Relaxed structures from a DFT study of the reaction C5H7O2* + H2 → Hacac + H* at a full inhibitor layer of acetylacetone (enol) (bound by Hacac → C5H7O2* + ½ H2; 2.7 per nm²) on bare Cu(111)

They can include metastable forms and reference structures, such as a clean host or a free molecule. Learned potentials proposed many of the starting structures, and made any amorphous part.

A slab (C20Cu108H28O8), relaxed in r2SCAN+rVV10 with the first 54 atoms held:
164
Lattice="13.0813 0 0 -6.5407 11.3288 0 0 0 27.5" pbc="T T F"
Cu 2.907 0 6
Cu 7.267 0 6
Cu 11.628 0 6
Cu 0.727 1.259 6
Cu 5.087 1.259 6
Cu 9.448 1.259 6
Cu -1.454 2.518 6
Cu 2.907 2.518 6
Cu 7.267 2.518 6
Cu 0.727 3.776 6
Cu 5.087 3.776 6
Cu 9.448 3.776 6
Cu -1.454 5.035 6
Cu 2.907 5.035 6
Cu 7.267 5.035 6
Cu -3.634 6.294 6
Cu 0.727 6.294 6
Cu 5.087 6.294 6
Cu -1.454 7.553 6
Cu 2.907 7.553 6
Cu 7.267 7.553 6
Cu -3.634 8.811 6
Cu 0.727 8.811 6
Cu 5.087 8.811 6
Cu -5.814 10.07 6
Cu -1.453 10.07 6
Cu 2.907 10.07 6
Cu 1.454 0 8.055
Cu 5.814 0 8.055
Cu 10.174 0 8.055
Cu -0.727 1.259 8.055
Cu 3.634 1.259 8.055
Cu 7.994 1.259 8.055
Cu 1.454 2.518 8.055
Cu 5.814 2.518 8.055
Cu 10.174 2.518 8.055
Cu -0.727 3.776 8.055
Cu 3.634 3.776 8.055
Cu 7.994 3.776 8.055
Cu -2.907 5.035 8.055
Cu 1.454 5.035 8.055
Cu 5.814 5.035 8.055
Cu -0.727 6.294 8.055
Cu 3.634 6.294 8.055
Cu 7.994 6.294 8.055
Cu -2.907 7.553 8.055
Cu 1.454 7.553 8.055
Cu 5.814 7.553 8.055
Cu -5.087 8.811 8.055
Cu -0.727 8.811 8.055
Cu 3.634 8.811 8.055
Cu -2.907 10.07 8.055
Cu 1.454 10.07 8.055
Cu 5.814 10.07 8.055
Cu 8.721 0 10.108
Cu 2.174 1.254 10.06
Cu 6.54 1.252 10.105
Cu 10.89 1.257 10.124
Cu -0.021 2.512 10.113
Cu 4.355 2.501 10.071
Cu 8.714 2.5 10.135
Cu 2.162 3.769 10.13
Cu 6.538 3.756 10.092
Cu 10.898 3.756 10.127
Cu 4.337 5.022 10.1
Cu 8.711 5.013 10.089
Cu -2.186 6.278 10.068
Cu 2.176 6.272 10.123
Cu 6.553 6.286 10.115
Cu 0.017 7.527 10.107
Cu 4.357 7.538 10.067
Cu 8.714 7.55 10.132
Cu -2.203 8.816 10.122
Cu 2.153 8.799 10.09
Cu 6.537 8.785 10.099
Cu -4.365 10.044 10.1
Cu -0.03 10.037 10.133
Cu 4.346 10.05 10.07
Cu -2.18 11.306 10.098
Cu 6.528 11.317 10.058
Cu 0.012 5.031 10.158
Cu -1.458 7.552 12.036
Cu 2.874 0.015 12.077
Cu 0.743 1.188 12.073
Cu 5.058 1.25 12.117
Cu 2.912 2.469 12.108
Cu 5.047 3.744 12.094
Cu 9.441 3.738 12.11
Cu 7.2 5.047 12.116
Cu -1.407 5.067 12.115
Cu 5.079 6.286 12.107
Cu 9.43 6.297 12.072
Cu 2.962 7.569 12.072
Cu 5.077 8.79 12.128
Cu 2.911 10.032 12.115
Cu 7.238 10.071 12.088
Cu 5.104 11.245 12.076
Cu 0.71 11.3 12.131
Cu 9.418 1.161 12.2
Cu 7.193 2.434 12.175
Cu 11.633 2.444 12.186
Cu 0.745 3.712 12.185
Cu 2.943 4.994 12.197
Cu 0.765 6.301 12.233
Cu 7.217 7.54 12.219
Cu -3.647 8.818 12.205
Cu 0.739 8.827 12.172
Cu -1.463 10.104 12.23
O -2.848 5.104 13.638
O 7.911 3.702 13.675
O 10.334 1.831 13.92
O -0.338 3.205 13.907
O 0.41 7.665 13.92
O 8.4 7.985 13.93
O 2.135 5.482 13.992
O -2.389 9.556 14.01
H 4.01 0.858 14.717
H 4.707 5.682 14.801
H 3.466 10.638 14.836
H 2.007 2.543 14.865
C 10.104 5.136 14.918
H 5.978 8.58 14.918
C 10.826 1.258 14.952
C -0.106 2.519 14.964
C 8.044 3.758 14.952
C 2.644 6.088 14.99
C 1.017 7.968 15.007
C -4.988 8.645 14.986
H 0.588 10.038 14.972
C -2.994 10.142 14.969
H -1.973 6.942 15.325
H 7.078 1.934 15.402
H -0.943 5.524 15.366
C 4.146 0.086 15.489
C 12.068 1.598 15.504
H 6.036 3.334 15.485
C 3.916 5.524 15.549
C -4.201 9.674 15.516
C 10.024 0.143 15.551
C 1.226 2.724 15.615
C 9.052 4.494 15.58
C 2.082 7.243 15.553
C 6.779 8.302 15.617
H -1.318 11.302 15.623
H 8.987 0.463 15.678
C 7.04 2.976 15.735
H 3.814 4.443 15.671
C -1.929 5.898 15.656
H 6.717 7.219 15.749
C 0.542 9.212 15.692
H 1.322 3.77 15.916
H -0.51 9.089 15.958
H 3.681 0.424 16.415
H 12.379 1.061 16.391
H 2.547 7.641 16.445
H -4.595 10.203 16.374
H 1.377 2.073 16.475
H 4.212 5.989 16.489
H 3.887 11.122 16.5
H 6.621 8.806 16.57
H 1.124 9.456 16.58
H 9.053 4.522 16.662
H -2.052 5.847 16.737
H 7.199 3.031 16.811

A slab (C20Cu108H30O8), relaxed in r2SCAN+rVV10 with the first 54 atoms held:
166
Lattice="13.0813 0 0 -6.5407 11.3288 0 0 0 27.5" pbc="T T F"
Cu 2.907 0 6
Cu 7.267 0 6
Cu 11.628 0 6
Cu 0.727 1.259 6
Cu 5.087 1.259 6
Cu 9.448 1.259 6
Cu -1.454 2.518 6
Cu 2.907 2.518 6
Cu 7.267 2.518 6
Cu 0.727 3.776 6
Cu 5.087 3.776 6
Cu 9.448 3.776 6
Cu -1.454 5.035 6
Cu 2.907 5.035 6
Cu 7.267 5.035 6
Cu -3.634 6.294 6
Cu 0.727 6.294 6
Cu 5.087 6.294 6
Cu -1.454 7.553 6
Cu 2.907 7.553 6
Cu 7.267 7.553 6
Cu -3.634 8.811 6
Cu 0.727 8.811 6
Cu 5.087 8.811 6
Cu -5.814 10.07 6
Cu -1.453 10.07 6
Cu 2.907 10.07 6
Cu 1.454 0 8.055
Cu 5.814 0 8.055
Cu 10.174 0 8.055
Cu -0.727 1.259 8.055
Cu 3.634 1.259 8.055
Cu 7.994 1.259 8.055
Cu 1.454 2.518 8.055
Cu 5.814 2.518 8.055
Cu 10.174 2.518 8.055
Cu -0.727 3.776 8.055
Cu 3.634 3.776 8.055
Cu 7.994 3.776 8.055
Cu -2.907 5.035 8.055
Cu 1.454 5.035 8.055
Cu 5.814 5.035 8.055
Cu -0.727 6.294 8.055
Cu 3.634 6.294 8.055
Cu 7.994 6.294 8.055
Cu -2.907 7.553 8.055
Cu 1.454 7.553 8.055
Cu 5.814 7.553 8.055
Cu -5.087 8.811 8.055
Cu -0.727 8.811 8.055
Cu 3.634 8.811 8.055
Cu -2.907 10.07 8.055
Cu 1.454 10.07 8.055
Cu 5.814 10.07 8.055
Cu 2.177 1.255 10.057
Cu 6.544 1.256 10.106
Cu 10.89 1.257 10.117
Cu -0.022 2.513 10.108
Cu 4.358 2.504 10.071
Cu 8.715 2.5 10.138
Cu 2.162 3.768 10.126
Cu 6.542 3.759 10.096
Cu 10.896 3.755 10.128
Cu 4.338 5.021 10.102
Cu 8.714 5.016 10.093
Cu -2.189 6.278 10.074
Cu 2.173 6.27 10.123
Cu 6.553 6.293 10.118
Cu 0.012 7.525 10.111
Cu 4.356 7.534 10.067
Cu 8.713 7.553 10.147
Cu -2.203 8.815 10.131
Cu 2.15 8.794 10.089
Cu 6.536 8.785 10.093
Cu -4.359 10.044 10.095
Cu -0.03 10.037 10.132
Cu 4.343 10.049 10.066
Cu -2.175 11.308 10.096
Cu 2.179 11.326 10.103
Cu 6.529 11.318 10.053
Cu 0.009 5.03 10.158
Cu -1.468 7.548 12.049
Cu 2.882 0.019 12.069
Cu 0.749 1.189 12.063
Cu 5.068 1.256 12.113
Cu 2.921 2.471 12.103
Cu 5.06 3.749 12.102
Cu 9.442 3.746 12.115
Cu -1.413 5.059 12.115
Cu 7.208 5.053 12.117
Cu 5.081 6.283 12.114
Cu 9.422 6.3 12.098
Cu 2.959 7.562 12.072
Cu 5.069 8.787 12.116
Cu 2.906 10.023 12.111
Cu 7.24 10.076 12.064
Cu 5.104 11.24 12.062
Cu 0.711 11.299 12.127
Cu 9.42 1.15 12.186
Cu 7.202 2.444 12.185
Cu 11.632 2.436 12.181
Cu 0.744 3.704 12.181
Cu 2.945 4.991 12.193
Cu 0.76 6.293 12.233
Cu 7.214 7.546 12.234
Cu -3.64 8.817 12.227
Cu 0.736 8.822 12.171
Cu -1.459 10.103 12.23
O 8.03 3.585 13.723
O -2.773 5.062 13.68
O 10.384 1.694 13.909
O -0.308 3.099 13.906
O 0.366 7.645 13.909
O 2.069 5.445 13.973
O 8.221 8.298 13.96
O -2.407 9.652 14.022
H 4.309 0.967 14.648
H 5.873 9.498 14.694
H 4.621 5.621 14.811
H 6.93 5.988 14.809
H 3.443 10.524 14.793
C 10.883 1.111 14.931
H 2.048 2.438 14.87
C -5.15 9.095 14.921
C -2.982 10.338 14.935
C -0.067 2.402 14.952
C 8.261 3.497 14.982
C -2.777 4.899 14.957
C 2.565 6.029 14.992
C 0.961 7.926 15.009
H 0.599 10.008 14.994
H -0.718 5.315 15.247
H 7.174 1.703 15.258
C -4.261 10.051 15.433
C 10.079 0 15.535
C 4.286 0.217 15.454
C 12.126 1.454 15.478
H 7.059 5.839 15.53
C 6.531 9.045 15.45
C 1.258 2.627 15.61
C 9.329 4.144 15.612
C 3.828 5.451 15.551
H -1.794 6.658 15.582
C 2.004 7.179 15.565
H 6.204 8.013 15.57
H 9.066 0.353 15.74
H 6.302 3.154 15.705
H 3.73 4.368 15.653
C -1.676 5.575 15.704
C 0.496 9.172 15.696
H -1.216 11.299 15.676
C 7.285 2.672 15.756
H 1.342 3.679 15.894
H -0.571 9.079 15.911
H -4.633 10.685 16.227
H 3.807 0.652 16.33
H 12.447 0.914 16.359
H 6.419 9.594 16.384
H 3.983 10.929 16.445
H 1.408 1.993 16.482
H 4.123 5.9 16.499
H 2.458 7.559 16.47
H 1.046 9.383 16.612
H 9.421 4.029 16.684
H 7.571 2.534 16.798
H -1.672 5.325 16.764

A slab (C20Cu108H30O8), relaxed in r2SCAN+rVV10 with the first 54 atoms held:
166
Lattice="13.0813 0 0 -6.5407 11.3288 0 0 0 27.5" pbc="T T F"
Cu 2.907 0 6
Cu 7.267 0 6
Cu 11.628 0 6
Cu 0.727 1.259 6
Cu 5.087 1.259 6
Cu 9.448 1.259 6
Cu -1.454 2.518 6
Cu 2.907 2.518 6
Cu 7.267 2.518 6
Cu 0.727 3.776 6
Cu 5.087 3.776 6
Cu 9.448 3.776 6
Cu -1.454 5.035 6
Cu 2.907 5.035 6
Cu 7.267 5.035 6
Cu -3.634 6.294 6
Cu 0.727 6.294 6
Cu 5.087 6.294 6
Cu -1.454 7.553 6
Cu 2.907 7.553 6
Cu 7.267 7.553 6
Cu -3.634 8.811 6
Cu 0.727 8.811 6
Cu 5.087 8.811 6
Cu -5.814 10.07 6
Cu -1.453 10.07 6
Cu 2.907 10.07 6
Cu 1.454 0 8.055
Cu 5.814 0 8.055
Cu 10.174 0 8.055
Cu -0.727 1.259 8.055
Cu 3.634 1.259 8.055
Cu 7.994 1.259 8.055
Cu 1.454 2.518 8.055
Cu 5.814 2.518 8.055
Cu 10.174 2.518 8.055
Cu -0.727 3.776 8.055
Cu 3.634 3.776 8.055
Cu 7.994 3.776 8.055
Cu -2.907 5.035 8.055
Cu 1.454 5.035 8.055
Cu 5.814 5.035 8.055
Cu -0.727 6.294 8.055
Cu 3.634 6.294 8.055
Cu 7.994 6.294 8.055
Cu -2.907 7.553 8.055
Cu 1.454 7.553 8.055
Cu 5.814 7.553 8.055
Cu -5.087 8.811 8.055
Cu -0.727 8.811 8.055
Cu 3.634 8.811 8.055
Cu -2.907 10.07 8.055
Cu 1.454 10.07 8.055
Cu 5.814 10.07 8.055
Cu 8.72 -0.001 10.105
Cu 2.173 1.254 10.061
Cu 6.54 1.253 10.104
Cu 10.89 1.253 10.122
Cu -0.021 2.51 10.114
Cu 4.355 2.501 10.071
Cu 8.712 2.504 10.131
Cu 2.164 3.769 10.127
Cu 6.536 3.757 10.09
Cu 10.898 3.755 10.125
Cu 4.338 5.024 10.101
Cu 8.712 5.015 10.092
Cu -2.186 6.279 10.074
Cu 2.176 6.275 10.124
Cu 6.551 6.284 10.11
Cu 0.018 7.528 10.109
Cu 4.357 7.54 10.068
Cu 8.715 7.548 10.125
Cu -2.2 8.816 10.12
Cu 2.154 8.801 10.092
Cu 6.538 8.787 10.101
Cu -4.365 10.045 10.102
Cu -0.029 10.039 10.131
Cu 4.347 10.05 10.074
Cu -2.18 11.307 10.098
Cu 6.527 11.316 10.063
Cu 0.012 5.03 10.156
Cu -1.454 7.554 12.041
Cu 2.873 0.015 12.08
Cu 0.745 1.185 12.077
Cu 5.059 1.253 12.119
Cu 2.916 2.468 12.109
Cu 5.045 3.747 12.094
Cu 9.435 3.743 12.112
Cu -1.406 5.065 12.114
Cu 7.195 5.051 12.112
Cu 5.078 6.291 12.111
Cu 9.432 6.296 12.079
Cu 2.962 7.576 12.073
Cu 5.082 8.791 12.135
Cu 2.914 10.038 12.123
Cu 7.239 10.066 12.1
Cu 5.102 11.247 12.088
Cu 0.711 11.305 12.132
Cu 9.408 1.164 12.187
Cu 7.19 2.44 12.172
Cu 11.643 2.442 12.179
Cu 0.756 3.707 12.178
Cu 2.948 4.996 12.194
Cu 0.764 6.305 12.231
Cu 7.218 7.543 12.202
Cu -3.649 8.822 12.191
Cu 0.746 8.834 12.172
Cu -1.463 10.112 12.223
O 7.876 3.747 13.676
O -2.825 5.071 13.651
O 10.34 1.967 13.849
O -0.29 3.235 13.901
O 2.049 5.526 13.948
O 0.317 7.705 13.911
O -4.521 7.831 13.889
O -2.349 9.546 14.001
H 3.856 0.802 14.742
H 4.585 5.736 14.824
C 10.114 5.115 14.927
C 10.698 1.532 14.998
C -0.138 2.603 15.001
H 1.976 2.563 14.958
C 7.98 3.846 14.954
C 2.515 6.096 14.99
H 6.231 7.84 15.048
C 0.893 7.976 15.023
C -4.803 8.367 15.021
H 4.332 9.314 15.006
H 0.41 10.038 14.997
C -2.974 10.055 14.988
H 2.765 11.261 15.043
H 6.722 2.187 15.356
H -0.925 5.475 15.374
H -1.944 6.902 15.364
C 4.053 0.044 15.514
C 11.942 1.806 15.575
H 5.951 3.743 15.551
H 3.704 4.448 15.632
C 9.026 4.524 15.584
C 3.785 5.534 15.551
C 1.922 7.215 15.586
C -4.102 9.446 15.568
H 5.136 0.022 15.651
C 9.691 0.695 15.725
C 1.183 2.76 15.688
C 6.882 3.2 15.738
C -1.907 5.851 15.675
C 7.089 7.795 15.726
C 0.431 9.217 15.722
H 4.385 9.273 15.749
H 7.279 6.737 15.928
H 8.848 1.332 16.005
H 1.299 3.799 16.006
H -0.599 9.072 16.06
H 3.558 0.338 16.438
H 12.157 1.349 16.531
H 1.29 2.1 16.548
H 4.055 5.97 16.513
H 2.364 7.582 16.503
H -4.499 9.887 16.473
H 10.098 0.228 16.62
H 1.059 9.48 16.573
H 9.008 4.577 16.664
H 6.854 8.312 16.655
H 7.078 3.177 16.809
H -2.027 5.783 16.755

A slab (C20Cu108H28O8), relaxed in r2SCAN+rVV10 with the first 54 atoms held:
164
Lattice="13.0813 0 0 -6.5407 11.3288 0 0 0 27.5" pbc="T T F"
Cu 2.907 0 6
Cu 7.267 0 6
Cu 11.628 0 6
Cu 0.727 1.259 6
Cu 5.087 1.259 6
Cu 9.448 1.259 6
Cu -1.454 2.518 6
Cu 2.907 2.518 6
Cu 7.267 2.518 6
Cu 0.727 3.776 6
Cu 5.087 3.776 6
Cu 9.448 3.776 6
Cu -1.454 5.035 6
Cu 2.907 5.035 6
Cu 7.267 5.035 6
Cu -3.634 6.294 6
Cu 0.727 6.294 6
Cu 5.087 6.294 6
Cu -1.454 7.553 6
Cu 2.907 7.553 6
Cu 7.267 7.553 6
Cu -3.634 8.811 6
Cu 0.727 8.811 6
Cu 5.087 8.811 6
Cu -5.814 10.07 6
Cu -1.453 10.07 6
Cu 2.907 10.07 6
Cu 1.454 0 8.055
Cu 5.814 0 8.055
Cu 10.174 0 8.055
Cu -0.727 1.259 8.055
Cu 3.634 1.259 8.055
Cu 7.994 1.259 8.055
Cu 1.454 2.518 8.055
Cu 5.814 2.518 8.055
Cu 10.174 2.518 8.055
Cu -0.727 3.776 8.055
Cu 3.634 3.776 8.055
Cu 7.994 3.776 8.055
Cu -2.907 5.035 8.055
Cu 1.454 5.035 8.055
Cu 5.814 5.035 8.055
Cu -0.727 6.294 8.055
Cu 3.634 6.294 8.055
Cu 7.994 6.294 8.055
Cu -2.907 7.553 8.055
Cu 1.454 7.553 8.055
Cu 5.814 7.553 8.055
Cu -5.087 8.811 8.055
Cu -0.727 8.811 8.055
Cu 3.634 8.811 8.055
Cu -2.907 10.07 8.055
Cu 1.454 10.07 8.055
Cu 5.814 10.07 8.055
Cu 8.721 0 10.108
Cu 2.174 1.254 10.059
Cu 6.541 1.253 10.105
Cu 10.891 1.257 10.123
Cu -0.021 2.512 10.113
Cu 4.355 2.501 10.071
Cu 8.714 2.499 10.136
Cu 2.163 3.77 10.13
Cu 6.539 3.757 10.092
Cu 10.898 3.756 10.127
Cu 4.338 5.022 10.1
Cu 8.712 5.013 10.089
Cu -2.187 6.277 10.07
Cu 2.175 6.272 10.123
Cu 6.553 6.287 10.117
Cu 0.015 7.527 10.107
Cu 4.357 7.538 10.067
Cu 8.714 7.55 10.133
Cu -2.203 8.815 10.123
Cu 2.153 8.798 10.09
Cu 6.537 8.785 10.098
Cu -4.364 10.043 10.099
Cu -0.03 10.037 10.133
Cu 4.345 10.05 10.069
Cu -2.179 11.306 10.096
Cu 6.528 11.317 10.058
Cu 0.011 5.03 10.157
Cu -1.459 7.551 12.038
Cu 2.875 0.014 12.074
Cu 0.744 1.187 12.072
Cu 5.06 1.25 12.115
Cu 2.913 2.467 12.106
Cu 5.049 3.743 12.094
Cu 9.442 3.736 12.11
Cu 7.201 5.048 12.118
Cu -1.406 5.064 12.115
Cu 5.079 6.286 12.108
Cu 9.429 6.297 12.077
Cu 2.961 7.567 12.07
Cu 5.076 8.789 12.125
Cu 2.911 10.03 12.115
Cu 7.238 10.071 12.083
Cu 5.104 11.244 12.074
Cu 0.71 11.299 12.13
Cu 9.42 1.159 12.201
Cu 7.193 2.432 12.174
Cu 11.633 2.441 12.187
Cu 0.746 3.711 12.185
Cu 2.944 4.994 12.198
Cu 0.763 6.299 12.231
Cu 7.218 7.541 12.221
Cu -3.645 8.815 12.209
Cu 0.738 8.825 12.171
Cu -1.462 10.103 12.231
O -2.842 5.095 13.642
O 7.919 3.69 13.673
O 10.329 1.812 13.93
O -0.34 3.186 13.906
O 0.411 7.647 13.916
O 8.366 8.033 13.941
O 2.145 5.47 13.996
O -2.403 9.577 14.012
H 4.088 0.876 14.7
H 4.713 5.686 14.814
H 3.434 10.629 14.819
H 2.009 2.529 14.856
C 10.12 5.105 14.924
H 5.938 8.683 14.865
C 10.83 1.232 14.954
C -0.104 2.498 14.96
C 8.059 3.728 14.95
C 2.646 6.076 14.998
C 1.012 7.95 15.008
C -5.028 8.723 14.975
H 0.587 10.022 14.964
C -3.005 10.181 14.962
H 7.11 1.891 15.375
H -0.922 5.482 15.356
H -1.951 6.902 15.36
C 4.164 0.11 15.487
C 12.075 1.572 15.5
H 6.056 3.281 15.485
C -4.229 9.747 15.498
C 10.032 0.115 15.555
C 1.229 2.705 15.608
C 9.071 4.455 15.583
C 3.921 5.521 15.559
C 2.073 7.226 15.561
C 6.721 8.421 15.59
H 9.007 0.449 15.728
C 7.064 2.928 15.726
H 3.827 4.439 15.678
C -1.904 5.85 15.666
C 0.534 9.198 15.686
H -1.312 11.285 15.663
H 6.64 7.345 15.762
H 1.322 3.751 15.911
H -0.521 9.078 15.943
H -4.623 10.296 16.343
H 3.68 0.479 16.391
H 12.391 1.033 16.383
H 1.385 2.054 16.466
H 4.211 5.984 16.501
H 2.53 7.625 16.457
H 6.549 8.963 16.519
H 3.922 11.064 16.48
H 1.109 9.443 16.578
H 9.079 4.466 16.665
H -2.014 5.775 16.747
H 7.226 2.968 16.802

A slab (C20Cu108H28O8), relaxed in r2SCAN+rVV10 with the first 54 atoms held:
164
Lattice="13.0813 0 0 -6.5407 11.3288 0 0 0 27.5" pbc="T T F"
Cu 2.907 0 6
Cu 7.267 0 6
Cu 11.628 0 6
Cu 0.727 1.259 6
Cu 5.087 1.259 6
Cu 9.448 1.259 6
Cu -1.454 2.518 6
Cu 2.907 2.518 6
Cu 7.267 2.518 6
Cu 0.727 3.776 6
Cu 5.087 3.776 6
Cu 9.448 3.776 6
Cu -1.454 5.035 6
Cu 2.907 5.035 6
Cu 7.267 5.035 6
Cu -3.634 6.294 6
Cu 0.727 6.294 6
Cu 5.087 6.294 6
Cu -1.454 7.553 6
Cu 2.907 7.553 6
Cu 7.267 7.553 6
Cu -3.634 8.811 6
Cu 0.727 8.811 6
Cu 5.087 8.811 6
Cu -5.814 10.07 6
Cu -1.453 10.07 6
Cu 2.907 10.07 6
Cu 1.454 0 8.055
Cu 5.814 0 8.055
Cu 10.174 0 8.055
Cu -0.727 1.259 8.055
Cu 3.634 1.259 8.055
Cu 7.994 1.259 8.055
Cu 1.454 2.518 8.055
Cu 5.814 2.518 8.055
Cu 10.174 2.518 8.055
Cu -0.727 3.776 8.055
Cu 3.634 3.776 8.055
Cu 7.994 3.776 8.055
Cu -2.907 5.035 8.055
Cu 1.454 5.035 8.055
Cu 5.814 5.035 8.055
Cu -0.727 6.294 8.055
Cu 3.634 6.294 8.055
Cu 7.994 6.294 8.055
Cu -2.907 7.553 8.055
Cu 1.454 7.553 8.055
Cu 5.814 7.553 8.055
Cu -5.087 8.811 8.055
Cu -0.727 8.811 8.055
Cu 3.634 8.811 8.055
Cu -2.907 10.07 8.055
Cu 1.454 10.07 8.055
Cu 5.814 10.07 8.055
Cu 10.892 1.247 10.1
Cu 2.166 1.257 10.074
Cu 6.548 1.26 10.112
Cu -0.013 2.512 10.099
Cu 4.359 2.504 10.07
Cu 8.718 2.501 10.147
Cu 6.54 3.747 10.094
Cu 2.171 3.774 10.115
Cu 10.891 3.756 10.142
Cu 4.343 5.021 10.101
Cu 8.719 4.997 10.087
Cu -2.179 6.269 10.076
Cu 2.168 6.269 10.124
Cu 6.551 6.299 10.095
Cu 0.01 7.528 10.112
Cu 4.356 7.534 10.068
Cu 8.71 7.564 10.112
Cu -2.201 8.813 10.132
Cu 2.15 8.79 10.086
Cu 6.539 8.786 10.097
Cu -4.357 10.046 10.095
Cu -0.033 10.036 10.128
Cu 4.352 10.057 10.083
Cu -2.172 11.312 10.096
Cu 2.172 11.316 10.086
Cu 6.526 11.327 10.087
Cu -0.006 5.032 10.173
Cu 9.424 6.274 12.031
Cu 2.887 0.018 12.069
Cu 9.395 1.143 12.126
Cu 0.76 1.197 12.124
Cu 5.079 1.262 12.118
Cu 2.947 2.486 12.095
Cu 11.632 2.471 12.116
Cu 0.762 3.75 12.139
Cu 5.087 3.755 12.115
Cu 7.224 5.038 12.072
Cu 5.097 6.281 12.108
Cu -1.484 7.521 12.057
Cu 2.958 7.559 12.07
Cu 5.079 8.779 12.122
Cu 2.892 10.008 12.101
Cu 7.247 10.065 12.077
Cu 5.102 11.232 12.123
Cu 0.7 11.298 12.116
Cu 7.219 2.477 12.226
Cu 9.417 3.772 12.19
Cu 2.963 4.997 12.195
Cu -1.458 5.055 12.192
Cu 0.745 6.293 12.241
Cu 7.228 7.521 12.224
Cu -3.642 8.801 12.21
Cu 0.722 8.819 12.168
Cu -1.469 10.103 12.227
O 10.772 1.269 13.663
O 0.06 2.625 13.753
O 8.339 3.058 13.904
O -2.378 4.5 13.939
O 0.379 7.738 13.921
O 8.336 8.119 13.928
O 2.138 5.59 13.964
O -2.42 9.651 14.023
H 4.025 0.971 14.678
H 4.691 5.807 14.805
H -2.27 7.101 14.805
C 10.897 1.204 14.939
H 5.981 3.569 14.89
C -2.904 5.087 14.944
H 5.905 8.76 14.854
C -0.049 2.466 15.018
C 8.088 3.728 14.969
C 2.624 6.186 14.982
C 0.968 8.039 15.017
C -5.062 8.811 14.959
H 0.528 10.107 15.005
C -3.038 10.27 14.952
H 3.281 10.754 15.314
H 8.848 0.884 15.356
H 1.992 2.837 15.434
C 4.118 0.209 15.468
C 8.945 4.697 15.498
C 3.895 5.631 15.544
C -2.171 6.263 15.508
C -4.268 9.841 15.479
H 5.187 0.072 15.636
C 11.983 1.756 15.619
C 6.778 3.43 15.631
H -1.104 6.038 15.577
C 2.037 7.319 15.562
C 6.691 8.5 15.577
C 9.813 0.468 15.656
H 3.81 4.548 15.654
H 6.617 7.421 15.74
C 0.47 9.269 15.71
H 0.925 4.183 15.78
H 6.749 2.375 15.919
C 1.017 3.096 15.856
H -0.589 9.135 15.946
H -4.672 10.398 16.314
H 3.634 0.575 16.373
H 8.612 5.225 16.382
H 6.588 4.053 16.504
H 4.178 6.089 16.491
H -2.562 6.576 16.475
H 2.487 7.706 16.467
H 6.519 9.037 16.508
H 1.028 9.502 16.616
H 9.923 0.5 16.739
H 11.997 1.663 16.696
H 0.963 2.796 16.901
